Crystal record: Pt3Zn4 (R-3m)

This crystal was derived from Ir3In4 (R-3m; itself a constructed crystal) by replacing In by Zn, then replacing Ir by Pt.

How was it computed?
We optimised the atoms and lattice with plane-wave r2SCAN in our DFT code, keeping the symmetry. For comparison we relaxed it with the hybrid HSE06 (our DFT code), PBEsol (our DFT code) and the machine-learned potential SevenNet-l3i5.

Computing times, on virtual CPUs of a shared AMD EPYC server
Method | k-points | One run
r2SCAN (our DFT code) | 10×10×10 | 65 s on 1 CPU
PBEsol (our DFT code) | 10×10×10 | 52 s on 1 CPU
OFR2 (VASP) | 10×10×10 | not given
r2SCAN+rVV10 (our DFT code) | 10×10×10 | 47 s on 1 CPU
HSE06 (our DFT code) | 8×8×8 | 44 s on 8 CPUs
HISS (our DFT code) | 8×8×8 | 39 s on 8 CPUs
SevenNet-l3i5 | n/a | under 1 s on 1 CPU
One run is the wall time to compute the 7-atom cell from scratch, at fixed geometry with those k-points, plus any analysis of its bands, orbitals and charges, which differs between methods.

HSE06 tends to make a metal's bands too wide and its moments too large, so a GGA is often nearer to measurement. The density of states is a broadened average over interpolated bands, and can be 20% or more from the value at the Fermi level itself.

Where are the atoms?
The crystal is trigonal (R-3m). Its primitive cell in fractional coordinates:
a, b, c = 4.28, 4.28, 7.205 Å; α, β, γ = 107.28°, 90°, 60°
Zn 0.13 0.74 0.61
Zn 0.87 0.26 0.39
Zn 0.3861 0.2278 0.8417
Zn 0.6139 0.7722 0.1583
Pt 0 0 0
Pt 0.2537 0.4925 0.2388
Pt 0.7463 0.5075 0.7612

What does the calculation predict?
Property | r2SCAN | HSE06 | PBEsol | SevenNet-l3i5
Formation energy (eV/atom) | −0.514 | −0.577 | −0.436 | −0.488
Volume per atom (Å³) | 15.34 | 15.58 | 15.12 | 16.11
Bulk modulus (GPa) | 156 | 143 | 160 | 143
Density of states at E_F (states/eV per atom) | 0.34 | 0.32 | 0.36 | n/a
Shear modulus (GPa) | 36 | 34 | 35 | 22
Debye temperature from elasticity (K) | 224 | 220 | 222 | 177
Highest phonon at Γ (cm⁻¹) | n/a | 214 | 224 | 209

It has no band gap in r2SCAN. It has none in HSE06 or HISS either.

What is known of its stability?
At 0 K, PBEsol finds no imaginary vibration at the zone centre.